Relaxed structures from a DFT study of Ca on Ga's site at the intrinsic stacking fault on (111) in GaP (F-43m)

They can include metastable forms, forms that only their symmetry keeps from distorting, and reference structures, such as a clean host or a free molecule. Many lattices were held, and may come from another functional. Learned potentials proposed many of the starting structures, and made any amorphous part.

A periodic cell with the fault and a point defect at one site (1 Ca, 95 Ga and 96 P atoms, charge -1), relaxed in r2SCAN:
192
Lattice="11.5961 -6.695 0 0 13.3901 0 0 0 25.2799" pbc="T T T"
Ga 3.883 -0.01 0.054
Ga 1.932 3.369 0.054
Ga 11.577 6.685 0.054
P 9.666 -3.349 2.348
P 5.795 3.346 2.348
P 1.932 10.045 2.348
P 5.804 -3.348 2.355
P 3.902 -0.021 2.413
P 7.733 -0.005 2.355
P 9.657 3.347 2.355
P 1.933 3.39 2.413
P 0.003 6.7 2.355
P 3.862 6.7 2.355
P 7.728 6.689 2.356
P 11.56 6.674 2.413
Ga 1.933 -1.115 3.144
Ga 9.669 -1.117 3.135
Ga 0.001 2.231 3.144
Ga 3.864 2.231 3.144
Ga 7.727 2.227 3.135
Ga 11.595 2.237 3.136
Ga 5.792 5.578 3.136
Ga 3.867 8.932 3.135
Ga 7.735 8.922 3.135
Ga 5.821 -1.13 3.179
Ga 1.933 5.607 3.18
Ga 9.64 5.565 3.18
P 7.734 -4.465 5.507
P 11.594 -4.462 5.514
P 5.813 -1.125 5.539
P 9.666 -1.118 5.507
P 3.868 2.233 5.514
P 7.728 2.23 5.507
P 1.932 5.596 5.539
P 5.795 5.577 5.507
P 9.649 5.57 5.539
P 0 8.93 5.507
P 3.865 8.93 5.507
P 1.933 12.271 5.514
Ga 9.663 -5.58 6.301
Ga 3.866 -2.232 6.3
Ga 7.743 -2.239 6.309
Ga 1.933 1.116 6.294
Ga 5.799 1.115 6.301
Ga 9.663 1.116 6.289
Ga 0 4.464 6.3
Ga 3.865 4.465 6.301
Ga 7.719 4.456 6.309
Ga 1.933 7.825 6.309
Ga 5.798 7.811 6.289
Ga 0 11.158 6.301
P 9.663 -5.579 8.665
P 3.864 -2.232 8.665
P 7.737 -2.236 8.671
P 1.933 1.116 8.66
P 5.798 1.116 8.665
P 9.663 1.116 8.654
P -0.001 4.462 8.665
P 3.866 4.463 8.665
P 7.725 4.46 8.671
P 1.932 7.818 8.671
P 5.798 7.81 8.654
P 0.001 11.158 8.665
Ga 9.667 -3.35 9.464
Ga 0.001 0 9.455
Ga 3.865 0.001 9.455
Ga 7.732 0.001 9.452
Ga 11.594 0 9.451
Ga 1.933 3.347 9.455
Ga 5.795 3.346 9.465
Ga 9.664 3.345 9.453
Ga 3.867 6.696 9.452
Ga 7.729 6.696 9.453
Ga 1.933 10.046 9.464
Ga 5.798 10.04 9.452
P 9.664 -3.348 11.836
P 0.001 0 11.829
P 3.865 0.001 11.829
P 7.732 0.003 11.825
P 11.593 -0.001 11.824
P 1.933 3.346 11.829
P 5.799 3.348 11.836
P 9.666 3.344 11.825
P 3.869 6.694 11.825
P 7.73 6.699 11.825
P 1.933 10.042 11.836
P 5.796 10.04 11.825
Ga 3.867 -2.231 12.627
Ga 7.724 -2.228 12.617
Ga 1.933 1.116 12.632
Ga 5.799 1.113 12.627
Ga 9.664 1.115 12.63
Ga 0.002 4.464 12.627
Ga 3.864 4.465 12.627
Ga 7.739 4.468 12.617
Ga 11.594 4.464 12.627
Ga 1.933 7.802 12.616
Ga 5.798 7.811 12.63
Ga 9.663 7.808 12.627
P 9.665 -5.576 14.996
P 7.712 -2.221 14.982
P 1.934 1.116 15.004
P 5.798 1.119 14.996
P 9.664 1.116 15.003
P -0.001 4.461 14.996
P 3.869 4.461 14.996
P 7.752 4.475 14.982
P 1.933 7.789 14.982
P 5.799 7.811 15.003
P 0.004 11.158 14.996
P 3.863 11.158 14.996
Ga 9.642 -3.334 15.762
Ga 0 0 15.801
Ga 3.868 0 15.801
Ga 7.727 0.005 15.796
Ga 1.934 3.349 15.801
Ga 9.671 3.349 15.796
Ga 5.823 3.361 15.761
Ga -0.001 6.688 15.796
Ga 3.868 6.688 15.796
Ga 7.737 6.7 15.796
Ga 1.934 10.016 15.761
Ga 5.792 10.044 15.796
P 9.63 -3.328 18.105
P 5.834 3.368 18.104
P 1.934 10.003 18.104
P 0.005 0.003 18.158
P 3.862 0.003 18.157
P 7.725 0.006 18.158
P 1.934 3.343 18.157
P 9.673 3.351 18.158
P -0.001 6.687 18.157
P 3.868 6.687 18.157
P 7.738 6.701 18.158
P 5.791 10.045 18.158
Ga 7.727 -4.456 18.948
Ga 11.55 -4.435 18.911
Ga 9.655 -1.115 18.947
Ga 7.738 2.239 18.947
Ga 3.915 2.26 18.908
Ga 5.808 5.581 18.947
Ga 0.005 8.919 18.948
Ga 3.862 8.919 18.947
Ga 1.934 12.219 18.909
Ga 5.792 -1.111 18.954
Ga 1.934 5.571 18.954
Ga 9.672 5.584 18.955
P 11.379 -4.337 21.216
P 4.091 2.363 21.212
P 1.933 12.018 21.213
P 5.787 -1.109 21.32
P 9.627 -1.082 21.314
P 7.78 2.247 21.315
P 11.586 2.183 21.315
P 1.933 5.566 21.32
P 5.837 5.613 21.315
P 9.676 5.586 21.321
P 3.877 8.877 21.315
P 7.685 8.942 21.315
Ga 7.718 -2.224 22.099
Ga 11.549 -2.199 22.086
Ca 1.94 1.115 22.148
Ga 5.851 1.142 22.085
Ga 9.664 1.116 22.106
Ga 11.593 4.406 22.086
Ga 3.914 4.497 22.086
Ga 7.746 4.472 22.1
Ga 1.934 7.796 22.1
Ga 5.8 7.811 22.106
Ga 9.614 7.837 22.086
Ga 3.87 11.101 22.085
P 9.666 -5.582 24.47
P 3.866 -2.227 24.469
P 7.729 -2.231 24.473
P 5.794 1.113 24.469
P 9.663 1.116 24.48
P 0.004 4.462 24.47
P 3.861 4.461 24.47
P 7.732 4.464 24.473
P 1.933 7.809 24.473
P 5.798 7.811 24.48
P -0.001 11.163 24.47
P 1.932 1.117 24.806
Ga 5.793 -3.344 25.26
Ga 9.666 -3.349 25.254
Ga 7.725 0.003 25.26
Ga 5.795 3.346 25.253
Ga 9.669 3.351 25.26
Ga 0 6.689 25.26
Ga 3.865 6.689 25.26
Ga 7.736 6.698 25.261
Ga 1.933 10.046 25.254

A periodic cell with the fault and a point defect at one site (1 Ca, 95 Ga and 96 P atoms, charge -1), relaxed in r2SCAN:
192
Lattice="11.5961 -6.695 0 0 13.3901 0 0 0 25.2799" pbc="T T T"
Ca 0.005 0 0.025
P 5.796 -3.346 2.348
P 9.667 -3.349 2.346
P 3.862 -0.002 2.346
P 11.595 -0.002 2.349
P 1.929 3.346 2.346
P 5.799 3.35 2.349
P 9.663 3.352 2.346
P 7.734 6.693 2.346
P 1.932 10.047 2.346
P 7.73 0.001 2.355
P 3.864 6.695 2.355
P 0.001 0 2.682
Ga 7.733 -4.465 3.13
Ga 5.793 -1.113 3.135
Ga 9.662 -1.122 3.136
Ga 3.862 2.231 3.13
Ga 7.735 2.236 3.135
Ga 1.932 5.574 3.136
Ga 5.803 5.583 3.136
Ga 0 8.93 3.13
Ga 3.86 8.93 3.135
Ga 1.952 -1.126 3.21
Ga 0 2.253 3.21
Ga 9.645 5.569 3.209
P 7.733 -4.464 5.504
P 5.801 -1.12 5.51
P 9.666 -1.11 5.511
P 3.863 2.231 5.505
P 7.725 2.232 5.51
P 1.929 5.585 5.511
P 5.795 5.574 5.511
P 0 8.929 5.505
P 3.871 8.927 5.51
P 1.969 -1.137 5.569
P 0 2.274 5.569
P 9.627 5.558 5.568
Ga 9.664 -5.579 6.299
Ga 3.89 -2.245 6.334
Ga 7.736 -2.232 6.291
Ga 1.932 1.116 6.3
Ga 5.795 1.112 6.292
Ga 9.661 1.121 6.292
Ga 0 4.491 6.335
Ga 3.86 4.463 6.292
Ga 7.707 4.45 6.335
Ga 1.935 7.816 6.292
Ga 5.801 7.807 6.291
Ga 0 11.159 6.3
P 9.661 -5.577 8.668
P 3.88 -2.24 8.692
P 7.733 -2.232 8.662
P 1.935 1.118 8.669
P 5.796 1.115 8.662
P 9.663 1.119 8.663
P 0 4.481 8.693
P 3.862 4.463 8.663
P 7.716 4.455 8.693
P 1.933 7.814 8.662
P 5.8 7.809 8.662
P 0 11.155 8.669
Ga 5.811 -3.354 9.469
Ga 9.663 -3.345 9.459
Ga 0 0 9.454
Ga 3.867 0 9.46
Ga 7.731 0.001 9.454
Ga 1.933 3.349 9.46
Ga 5.785 3.341 9.47
Ga 9.662 3.347 9.46
Ga 0 6.71 9.47
Ga 3.865 6.696 9.454
Ga 7.729 6.695 9.459
Ga 1.934 10.042 9.46
P 5.803 -3.35 11.842
P 9.662 -3.347 11.835
P 0 0.001 11.832
P 3.866 0.002 11.835
P 7.731 0.001 11.832
P 1.934 3.348 11.835
P 5.792 3.345 11.843
P 9.664 3.347 11.836
P 0 6.702 11.843
P 3.865 6.696 11.832
P 7.73 6.697 11.835
P 1.931 10.042 11.835
Ga 9.664 -5.579 12.63
Ga 3.865 -2.231 12.622
Ga 7.733 -2.229 12.634
Ga 1.932 1.116 12.631
Ga 5.798 1.113 12.634
Ga 9.66 1.118 12.634
Ga 0 4.463 12.623
Ga 3.862 4.466 12.634
Ga 7.731 4.465 12.623
Ga 1.936 7.813 12.634
Ga 5.797 7.808 12.634
Ga 0 11.16 12.631
P 9.664 -5.578 15.004
P 3.86 -2.227 14.993
P 7.731 -2.229 15.006
P 1.932 1.117 15.004
P 5.799 1.117 15.007
P 9.662 1.116 15.007
P 0 4.459 14.993
P 3.866 4.466 15.007
P 7.736 4.468 14.993
P 1.934 7.812 15.007
P 5.797 7.812 15.006
P 0 11.161 15.005
Ga 5.789 -3.341 15.784
Ga 9.665 -3.346 15.794
Ga 0 0.002 15.801
Ga 3.865 0 15.795
Ga 7.731 0.001 15.802
Ga 1.931 3.349 15.795
Ga 5.807 3.354 15.785
Ga 9.662 3.35 15.795
Ga 0 6.686 15.785
Ga 3.865 6.697 15.802
Ga 7.731 6.696 15.794
Ga 1.933 10.046 15.795
P 5.779 -3.335 18.139
P 5.818 3.36 18.139
P 0 6.673 18.139
P 9.662 -3.349 18.153
P 0 0 18.162
P 3.864 0.004 18.153
P 7.73 0.001 18.164
P 1.935 3.346 18.153
P 9.667 3.348 18.153
P 3.865 6.696 18.164
P 7.732 6.699 18.152
P 1.929 10.043 18.153
Ga 7.708 -4.449 18.915
Ga 3.889 2.246 18.915
Ga 0 8.901 18.916
Ga 1.934 -1.116 18.957
Ga 5.793 -1.11 18.951
Ga 9.662 -1.122 18.951
Ga 0 2.234 18.956
Ga 7.738 2.235 18.951
Ga 1.934 5.573 18.951
Ga 5.803 5.586 18.951
Ga 9.662 5.58 18.956
Ga 3.859 8.93 18.951
P 7.697 -4.443 21.26
P 1.928 -1.113 21.315
P 5.792 -1.109 21.314
P 9.661 -1.124 21.314
P 0.001 2.227 21.314
P 7.739 2.236 21.314
P 3.9 2.253 21.259
P 1.933 5.571 21.314
P 5.804 5.586 21.314
P 9.668 5.582 21.314
P 0 8.888 21.259
P 3.857 8.93 21.314
Ga 9.615 -5.551 22.066
Ga 3.858 -2.226 22.111
Ga 7.721 -2.23 22.103
Ga 1.982 1.145 22.065
Ga 5.803 1.124 22.103
Ga 9.667 1.108 22.103
Ga -0.001 4.454 22.111
Ga 3.874 4.465 22.103
Ga 7.739 4.47 22.111
Ga 1.929 7.803 22.103
Ga 5.793 7.82 22.103
Ga 0 11.103 22.066
P 9.445 -5.453 24.371
P 2.156 1.245 24.37
P 0 10.903 24.37
P 3.853 -2.224 24.477
P 7.694 -2.197 24.471
P 5.846 1.133 24.471
P 9.652 1.068 24.471
P -0.001 4.45 24.477
P 3.901 4.498 24.47
P 7.742 4.471 24.477
P 1.942 7.762 24.471
P 5.751 7.826 24.47
Ga 9.615 -3.315 25.242
Ga 3.918 0.026 25.242
Ga 9.659 3.291 25.242
Ga 1.98 3.381 25.242
Ga 7.679 6.721 25.242
Ga 1.937 9.985 25.242
Ga 5.785 -3.339 25.255
Ga 7.731 0 25.261
Ga 5.811 3.357 25.255
Ga -0.001 6.68 25.255
Ga 3.865 6.696 25.261
